Relaxed structures: amorphous Ta54Hf31Si9Al6 oxide

A learned potential made each cell by melting and quenching, and DFT then relaxed it at 0 K.

A cell of the glass, with its volume free (Al2Hf9O67Si3Ta16), relaxed in r2SCAN+rVV10:
97
Lattice="10.8606 0 0 0 10.8606 0 0 0 10.8606" pbc="T T T"
O 4.647 5.725 0.023
O 10.637 2.469 0.072
O 8.467 7.731 0.139
O 2.665 7.177 0.235
O 10.837 10.129 0.209
O 5.968 3.515 0.377
O 2.301 1.326 0.582
Ta 2.875 4.983 0.577
Hf 4.311 2.07 0.826
Si 9.708 7.139 1.014
O 4.722 8.429 1.136
O 2.134 9.348 1.128
O 8.475 3.292 1.337
O 1.144 5.241 1.327
Hf 6.767 8.598 1.34
O 8.177 10.208 1.346
Hf 7.106 4.959 1.379
Ta 7.96 1.308 1.483
Hf 10.527 3.985 1.482
O 6.087 1.293 1.59
O 9.242 5.699 1.647
Al 9.915 9.962 1.751
O 3.146 3.542 1.872
O 6.559 6.738 1.922
O 9.924 0.998 2.104
Ta 3.055 8.028 2.138
O 10.013 8.196 2.204
O 3.642 6.08 2.459
O 5.881 9.926 2.796
O 4.012 1.371 2.901
O 0.574 3.174 2.989
O 5.998 4.244 2.99
O 1.646 7.707 3.354
O 7.571 1.365 3.468
O 7.719 8.321 3.457
Si 10.518 0.837 3.649
Hf 2.315 2.395 3.567
O 1.24 0.695 3.724
Ta 5.784 0.848 3.686
O 10.013 10.107 3.673
Ta 4.655 5.146 3.864
O 3.834 8.681 3.871
Hf 5.902 8.608 4.365
O 3.298 3.938 4.495
Ta 9.421 8.362 4.478
O 5.505 6.664 4.613
O 9.772 1.84 4.655
O 5.388 2.059 5.14
O 9.123 6.473 5.111
Ta 2.189 8.248 5.184
O 6.002 10.447 5.252
O 0.269 8.123 5.418
O 2.37 2.051 5.769
O 8.466 9.186 5.781
O 4.925 4.864 5.933
O 2.315 9.872 6.036
O 3.27 7.065 6.127
Hf 4.151 2.993 6.28
O 8.76 3.812 6.265
Ta 9.24 1.841 6.487
O 5.877 8.253 6.478
Al 5.024 6.57 6.574
Ta 9.082 5.577 6.724
O 10.617 0.628 6.76
O 7.767 0.793 6.868
Ta 6.957 9.862 7.022
Hf 1.752 0.642 7.105
O 0.081 5.251 7.306
O 7.365 6.161 7.434
O 3.641 0.747 7.819
O 4.853 3.404 8.077
O 9.742 2.521 8.256
O 7.959 8.892 8.287
O 5.716 10.29 8.329
O 5.009 6.314 8.444
O 9.44 6.722 8.54
O 1.427 1.922 8.746
O 1.373 7.56 8.749
O 7.285 3.607 8.978
O 1.25 10.313 9.037
Si 4.308 10.738 8.994
Ta 0.401 5.933 9.057
Ta 7.657 7.186 9.123
O 3.506 9.3 9.43
Ta 5.477 4.383 9.52
O 1.865 5.007 9.735
Ta 8.877 3.074 9.758
Hf 4.444 7.579 10.031
O 9.964 4.704 10.118
O 6.298 8.27 10.13
O 7.083 5.652 10.248
O 4.623 0.69 10.32
Ta 0.929 1.082 10.295
O 3.749 3.545 10.314
Ta 1.387 8.825 10.258
O 8.222 1.403 10.444
O 0.071 7.28 10.785

A cell of the glass, with its volume free (AlHf10O70Si3Ta17), relaxed in r2SCAN+rVV10:
101
Lattice="11.3521 0 0 0 11.3521 0 0 0 11.3521" pbc="T T T"
Ta 10.639 5.529 0.007
O 9.785 3.804 0.552
O 7.373 2.68 0.689
O 0.873 4.268 0.765
O 10.942 7.443 0.797
Hf 6.571 0.901 0.936
Ta 6.488 8.558 1.017
Ta 3.488 1.846 1.252
O 6.46 5.194 1.338
Hf 11.259 2.51 1.438
Ta 8.021 4.212 1.487
Hf 4.479 5.485 1.485
O 9.243 5.883 1.512
O 5.085 7.436 1.473
O 4.07 3.496 1.849
O 6.684 10.283 1.813
O 9.468 1.4 1.894
O 1.738 1.778 1.933
O 4.729 0.706 2.112
O 7.695 7.84 2.407
O 2.927 5.928 2.746
Ta 9.722 7.286 2.836
O 7.069 1.095 3.11
O 10.277 9.082 3.124
O 8.178 3.674 3.238
O 11.25 6.22 3.337
O 4.038 9.761 3.264
O 10.838 2.627 3.465
Ta 8.803 1.793 3.571
Hf 5.763 10.768 3.629
O 1.216 10.532 3.731
Ta 1.665 6.033 4.051
Al 7.182 7.677 4.122
O 9.27 0.098 4.363
O 5.893 6.469 4.439
O 8.81 7.007 4.427
O 1.641 7.925 4.362
O 6.654 9.275 4.491
Ta 2.707 9.492 4.512
Ta 10.83 10.385 4.454
O 1.367 4.268 4.763
O 4.675 0.583 4.883
O 4.129 3.659 5.004
Hf 0.148 2.683 5.326
O 3.947 8.317 5.514
Ta 5.039 2.205 5.644
O 6.892 2.462 5.569
O 9.416 2.623 5.577
O 0.067 0.627 5.715
O 2.864 5.971 5.725
Ta 4.741 6.707 5.87
O 10.839 9.283 5.927
O 2.049 2.166 6.093
O 2.573 10.454 6.115
Hf 2.719 4.049 6.584
O 5.959 7.66 7.002
Hf 1.601 0.458 7.104
Ta 8.155 2.863 7.069
O 0.414 3.911 7.056
O 6.238 10.501 7.115
O 4.267 2.346 7.334
O 4.734 5.213 7.259
O 7.227 4.436 7.504
Si 5.723 9.099 7.725
O 8.957 7.889 7.839
Hf 10.286 9.316 7.836
O 7.327 1.538 8.059
O 9.626 3.042 8.253
Si 5.875 4.834 8.403
O 4.234 9.166 8.393
O 8.995 10.706 8.358
Si 11.22 3.262 8.463
O 0.466 10.687 8.457
O 0.644 1.835 8.609
O 2.596 4.192 8.643
Ta 7.226 11.106 8.836
O 2.735 0.459 8.856
O 6.797 9.079 8.997
O 11.254 8.181 9.18
O 5.175 0.185 9.281
O 5.426 3.606 9.316
O 6.334 6.091 9.284
Hf 4.238 2.021 9.414
Hf 7.919 7.239 9.35
O 0.11 4.214 9.744
Ta 3.892 10.149 10.026
Ta 1.043 0.313 10.135
O 9.388 5.991 10.086
Ta 2.072 4.531 10.436
O 2.544 8.785 10.466
O 1.1 6.284 10.601
O 7.431 0.059 10.675
O 2.752 2.687 10.786
Ta 0.742 8.299 10.782
O 0.002 1.46 11.107
O 3.595 5.409 11.104
O 7.781 8.09 11.136
O 0.296 10.138 11.054
O 2.726 0.036 11.207
O 5.174 9.568 11.18
O 5.025 1.696 11.253

A cell of the glass, with its volume free (Al2Hf9O67Si3Ta16), relaxed in r2SCAN+rVV10:
97
Lattice="10.7493 0 0 0 10.7493 0 0 0 10.7493" pbc="T T T"
Hf 8.301 9.711 0.022
O 7.555 5.366 0.083
Hf 3.176 5.039 0.217
O 10.262 9.408 0.336
O 4.716 1.914 0.488
O 0.262 0.965 0.576
O 9.835 3.974 0.614
O 1.335 5.767 0.595
Ta 10.646 7.523 0.763
Ta 3.856 0.209 0.888
O 7.285 2.585 1.149
O 4.869 5.084 1.438
O 8.691 8.135 1.411
O 8.669 0.282 1.666
O 2.436 3.868 1.803
Hf 8.168 4.313 1.812
O 1.298 8.058 1.827
O 5.622 0.113 1.914
O 9.929 6.122 1.907
O 3.701 9.331 2.047
O 2.64 0.971 2.086
Ta 0.537 4.598 2.155
O 5.89 7.805 2.182
Ta 10.477 0.864 2.363
Hf 7.222 0.979 2.921
O 0.68 2.548 2.909
O 7.302 5.791 2.869
Ta 5.367 6.102 2.88
Al 2.578 8.311 2.939
Al 5.373 9.369 2.874
O 9.556 4.066 3.243
O 3.575 6.839 3.245
Hf 7.949 7.812 3.207
O 0.344 10.185 3.323
Ta 2.69 2.417 3.434
O 4.622 2.363 3.431
O 7.152 9.653 3.394
O 7.199 3.088 3.506
O 1.166 5.578 3.572
O 9.103 1.491 3.78
O 9.47 8.13 4.409
O 4.971 4.985 4.47
O 4.626 9.165 4.486
O 2.727 3.888 4.621
O 1.834 8.18 4.551
O 6.38 7.161 4.709
O 2.297 1.261 4.931
Ta 5.634 3.224 4.869
Ta 8.82 3.175 4.902
Hf 2.715 5.847 4.903
O 6.424 1.036 4.959
Ta 0.21 8.954 5.136
O 9.882 4.553 5.695
O 7.259 3.737 5.823
Ta 5.439 8.218 5.877
O 0.139 10.678 5.928
O 7.005 9.343 6.127
Si 6.396 0.095 6.308
O 3.765 7.134 6.318
O 9.327 2.049 6.392
O 4.816 2.606 6.386
O 1.389 5.738 6.428
O 1.097 3.042 6.546
Ta 1.436 1.161 6.668
Si 0.4 4.471 6.676
O 0.138 8.107 6.816
O 4.917 10.297 6.917
O 4.206 4.914 7.322
O 7.258 0.83 7.444
O 2.094 10.231 7.72
O 2.953 1.709 7.798
O 5.552 7.32 7.838
Si 4.107 6.43 7.953
Ta 8.96 1.322 8.116
Ta 4.256 3.198 8.187
O 10.719 4.828 8.213
O 0.201 1.279 8.312
O 7.855 5.735 8.324
Hf 0.752 6.991 8.329
Ta 3.817 10.706 8.53
O 2.662 6.609 8.681
O 5.052 1.416 8.81
O 9.304 10.371 9.049
O 8.459 2.776 9.189
O 5.869 3.656 9.17
Ta 6.643 6.509 9.487
O 3.028 3.729 9.551
Hf 9.181 4.744 9.552
O 1.08 8.456 9.625
O 4.738 6.04 9.7
Hf 0.649 10.474 9.718
O 10.046 6.624 9.824
O 7.217 8.184 9.959
O 4.533 9.819 10.029
O 7.131 0.489 10.142
O 2.555 0.423 10.15
Ta 6.335 2.145 10.304

A cell of the glass, with its volume free (Al2Hf10O67Si2Ta16), relaxed in r2SCAN+rVV10:
97
Lattice="10.8383 0 0 0 10.8383 0 0 0 10.8383" pbc="T T T"
O 9.55 3.518 0.171
Al 10.057 7.068 0.341
Hf 3.992 5.301 0.353
O 8.845 0.611 0.473
Ta 0.747 3.959 0.621
O 8.48 6.215 0.629
Ta 1.546 0.22 0.698
O 0.828 2.117 0.686
O 2.803 6.862 0.764
O 3.243 0.976 0.886
O 4.636 8.683 1.038
Hf 6.061 10 1.172
O 6.158 1.166 1.31
Al 8.758 4.618 1.342
O 2.112 9.363 1.272
O 2.378 4.24 1.528
Si 3.183 8.202 1.529
O 4.777 3.181 1.628
O 10.714 7.615 1.814
O 0.107 0.041 1.936
O 7.808 9.428 1.983
O 10.377 4.975 2.125
O 7.549 3.917 2.275
O 4.466 5.556 2.388
Ta 9.123 10.713 2.404
Hf 6.531 2.447 2.884
Si 10.577 6.478 2.945
O 8.295 1.332 3.133
Ta 3.71 3.727 3.227
O 3.357 8.006 3.162
O 5.371 10.302 3.16
O 3.481 1.744 3.62
O 9.149 6.798 3.669
O 6.313 6.977 3.84
O 0.972 6.328 3.928
Ta 4.423 6.734 4.002
O 9.669 9.77 3.993
O 1.842 3.354 4.068
O 5.346 3.507 4.109
O 3.389 5.199 4.605
O 0.731 0.671 4.784
Ta 7.863 7.519 4.83
Ta 5.504 10.46 4.953
O 6.478 1.25 5.134
Ta 2.305 1.691 5.129
Hf 1.249 4.898 5.29
O 6.795 9.134 5.259
O 10.124 4.746 5.43
O 3.756 0.097 5.682
Ta 10.411 10.247 5.66
O 4.317 7.492 5.752
O 9.273 8.535 6.034
O 7.811 6.258 6.121
O 9.023 0.701 6.169
O 1.207 9.32 6.222
O 3.667 2.48 6.347
O 1.25 3.008 6.392
O 2.092 5.817 6.886
Ta 7.444 1.418 6.959
Hf 9.141 4.95 7.082
O 5.909 10.705 7.201
O 1.823 0.845 7.268
O 7.949 3.218 7.279
O 5.255 5.003 7.336
Hf 4.008 6.422 7.459
Ta 4.089 1.123 7.554
O 10.177 6.67 7.766
O 10.388 9.979 7.864
O 5.701 2.187 7.962
O 10.831 4.259 8.05
Ta 9.388 8.393 8.001
O 7.501 8.511 8.106
Ta 1.722 9.701 8.05
O 3.665 9.959 8.168
Ta 1.186 2.555 8.265
O 7.973 0.73 8.647
O 5.072 7.755 8.62
O 7.791 5.492 8.717
Hf 1.185 5.877 8.75
O 1.494 7.977 8.676
Hf 6.196 4.116 8.817
Ta 5.768 9.458 8.76
O 10.444 1.84 8.907
O 3.126 1.835 9.041
O 3.16 5.881 9.259
O 1.63 3.857 9.723
O 1.262 10.597 9.75
O 4.557 3.705 9.944
O 9.369 8.053 9.924
O 5.301 0.047 9.994
Ta 8.793 1.879 10.033
Hf 7.302 6.962 9.992
O 7.148 2.793 10.146
O 6.756 8.909 10.372
O 5.838 5.77 10.476
O 0.262 5.802 10.563
Hf 4.723 1.908 10.829

A cell of the glass, with its volume free (Al2Hf9O67Si3Ta16), relaxed in r2SCAN+rVV10:
97
Lattice="10.9318 0 0 0 10.9318 0 0 0 10.9318" pbc="T T T"
O 3.578 2.725 0.137
O 2.53 8.341 0.252
O 9.117 3.477 0.361
Ta 10.269 2.018 0.478
O 6.491 3.486 0.563
O 5.425 8.267 0.686
Hf 5.551 10.481 0.725
O 7.46 10.576 0.667
Al 9.035 7.837 0.837
Hf 3.716 6.926 1.023
O 9.885 9.355 1.137
O 1.255 10.488 1.1
O 0.963 2.382 1.198
O 4.073 4.92 1.208
Hf 2.052 4.058 1.313
O 10.133 6.608 1.343
Ta 4.935 3.072 1.484
O 9.415 0.958 1.666
O 1.968 6.116 1.661
O 5.127 1.226 1.772
O 7.944 8.201 2.148
Si 0.241 9.679 2.073
Hf 8.305 10.348 2.376
O 3.106 2.985 2.724
O 6.491 5.872 2.689
O 0.897 8.355 2.669
O 0.555 4.425 2.816
Ta 0.41 6.479 2.794
O 6.15 9.891 2.859
O 4.212 7.521 2.976
Hf 6.346 7.82 3.302
O 10.498 10.361 3.415
O 5.35 3.451 3.481
O 8.232 3.692 3.712
O 7.741 0.761 3.938
Ta 6.689 4.644 4.097
O 9.993 5.988 4.142
O 10.193 2.156 4.219
O 1.814 6.716 4.292
O 1.98 1.068 4.383
Ta 3.49 2.128 4.365
Ta 10.384 4.138 4.505
O 4.689 0.753 4.673
Ta 3.315 7.661 4.768
O 7.673 8.834 4.787
Hf 6.271 10.567 4.932
Hf 0.189 0.526 5.016
O 5.266 8.548 5.06
O 6.722 6.352 5.19
Ta 8.255 2.141 5.321
O 0.941 4.317 5.542
O 2.648 9.192 5.606
O 6.635 3.581 5.821
O 3.222 3.102 5.916
O 9.243 3.617 6.028
O 3.883 6.455 6.072
O 9.389 0.794 6.183
O 6.915 1.114 6.322
Ta 6.907 7.901 6.355
O 0.53 10.207 6.723
O 0.757 1.721 6.82
O 6.465 9.755 6.93
Ta 1.62 3.328 7.154
O 8.43 7.61 7.442
Al 5.962 3.464 7.464
Ta 2.253 9.678 7.525
O 3.538 0.006 7.901
O 4.795 4.677 7.884
O 5.791 7.281 7.928
O 5.273 1.926 7.976
O 10.917 3.938 8.033
Ta 3.789 6.227 8.005
O 2.943 8.045 8.036
Hf 10.191 0.432 8.054
O 2.07 5.414 8.092
Ta 6.505 0.338 8.284
O 8.185 0.864 8.618
O 2.557 2.737 8.634
O 9.602 9.626 8.61
O 7.255 3.684 8.651
Si 9.35 8.078 8.731
O 10.778 7.308 8.78
Ta 0.184 5.407 9.14
O 1.435 10.015 9.327
Hf 3.82 1.464 9.449
O 6.202 9.522 9.42
O 9.292 5.357 9.599
O 10.669 1.384 9.707
O 4.35 6.722 9.891
Ta 6.131 7.67 9.861
O 5.71 0.891 10.044
O 8.38 7.902 10.088
Ta 7.753 4.378 10.263
O 1.024 4.71 10.6
O 6.848 6.012 10.559
O 3.521 10.741 10.743
Si 2.148 9.847 10.801

A cell of the glass, with its volume free (Al2Hf9O67Si3Ta16), relaxed in r2SCAN+rVV10:
97
Lattice="10.8728 0 0 0 10.8728 0 0 0 10.8728" pbc="T T T"
O 8.819 7.615 0.018
Hf 9.654 9.547 0.117
O 8.572 3.983 0.204
O 3.752 9.762 0.267
O 0.199 5.463 0.423
O 3.11 4.465 0.737
O 7.637 9.991 0.668
O 5.098 6.699 0.833
O 3.542 1.527 0.913
Hf 1.28 3.917 1.024
O 2.819 7.436 1.038
O 0.193 8.293 0.978
O 6.155 4.126 1.271
Si 7.733 4.239 1.591
O 9.889 10.773 1.805
Ta 3.693 10.734 1.915
O 0.753 2.154 2.003
O 1.67 10.307 2.105
O 5.523 10.767 2.313
O 8.043 5.628 2.404
Hf 1.497 8.264 2.377
O 8.23 3.033 2.578
Ta 4.479 7.24 2.553
O 6.204 8.284 2.63
Ta 0.282 0.611 2.845
O 1.017 4.724 2.92
O 3.63 8.973 2.901
O 3.144 1.116 3.329
O 2.771 6.683 3.491
O 7.932 0.558 3.633
Ta 6.745 9.99 3.596
O 5.444 6.167 3.734
Hf 7.34 6.873 3.728
O 0.278 7.298 3.802
O 8.471 8.678 3.773
Ta 8.269 2.336 4.321
O 0.388 9.827 4.34
O 10.258 1.528 4.417
Ta 1.345 5.754 4.393
O 5.528 0.381 4.815
O 6.836 3.498 4.899
Ta 3.795 1.242 5.063
O 9.541 3.671 5.103
Hf 9.855 8.243 5.243
O 6.343 8.93 5.153
O 1.329 3.937 5.373
O 8.547 6.572 5.385
O 3.271 9.883 5.379
O 1.646 1.154 5.496
O 3.83 2.969 5.609
Ta 1.536 10.12 5.901
Ta 0.171 2.552 5.987
O 0.009 5.994 5.974
O 8.06 1.465 6.104
O 2.498 6.11 6.135
Al 9.325 5.094 6.228
Si 6.467 4.05 6.403
O 5.653 5.45 6.362
O 0.765 8.426 6.534
O 9.233 9.782 6.478
Hf 5.257 9.899 6.538
O 4.091 0.737 6.978
O 7.909 4.428 7.109
O 4.536 8.242 7.195
O 5.759 2.98 7.348
O 10.438 3.974 7.333
Hf 4.206 6.329 7.29
Ta 1.347 4.932 7.369
Ta 8.584 0.409 7.532
O 10.479 1.258 7.488
O 1.648 2.724 7.526
Hf 3.841 2.665 7.735
O 1.48 10.398 7.821
O 6.694 10.545 7.815
O 3.181 4.605 7.967
Al 1.108 8.682 8.301
O 0.9 6.139 8.662
O 8.306 2.067 8.77
O 9.208 5.588 8.989
Ta 0.986 1.31 9.065
O 2.58 8.225 9.098
O 2.964 1.156 9.245
Ta 8.175 3.935 9.184
O 4.415 6.323 9.34
O 10.612 8.42 9.299
O 8.613 10.231 9.269
O 6.513 4.558 9.458
O 4.446 3.023 9.739
O 5.68 8.686 9.796
Ta 6.741 10.184 9.945
O 0.856 2.814 10.143
Ta 10.228 6.673 10.141
O 0.172 0.105 10.162
O 5.538 0.746 10.169
Si 4.142 1.55 10.324
Ta 3.898 7.961 10.358
Hf 4.9 4.801 10.771
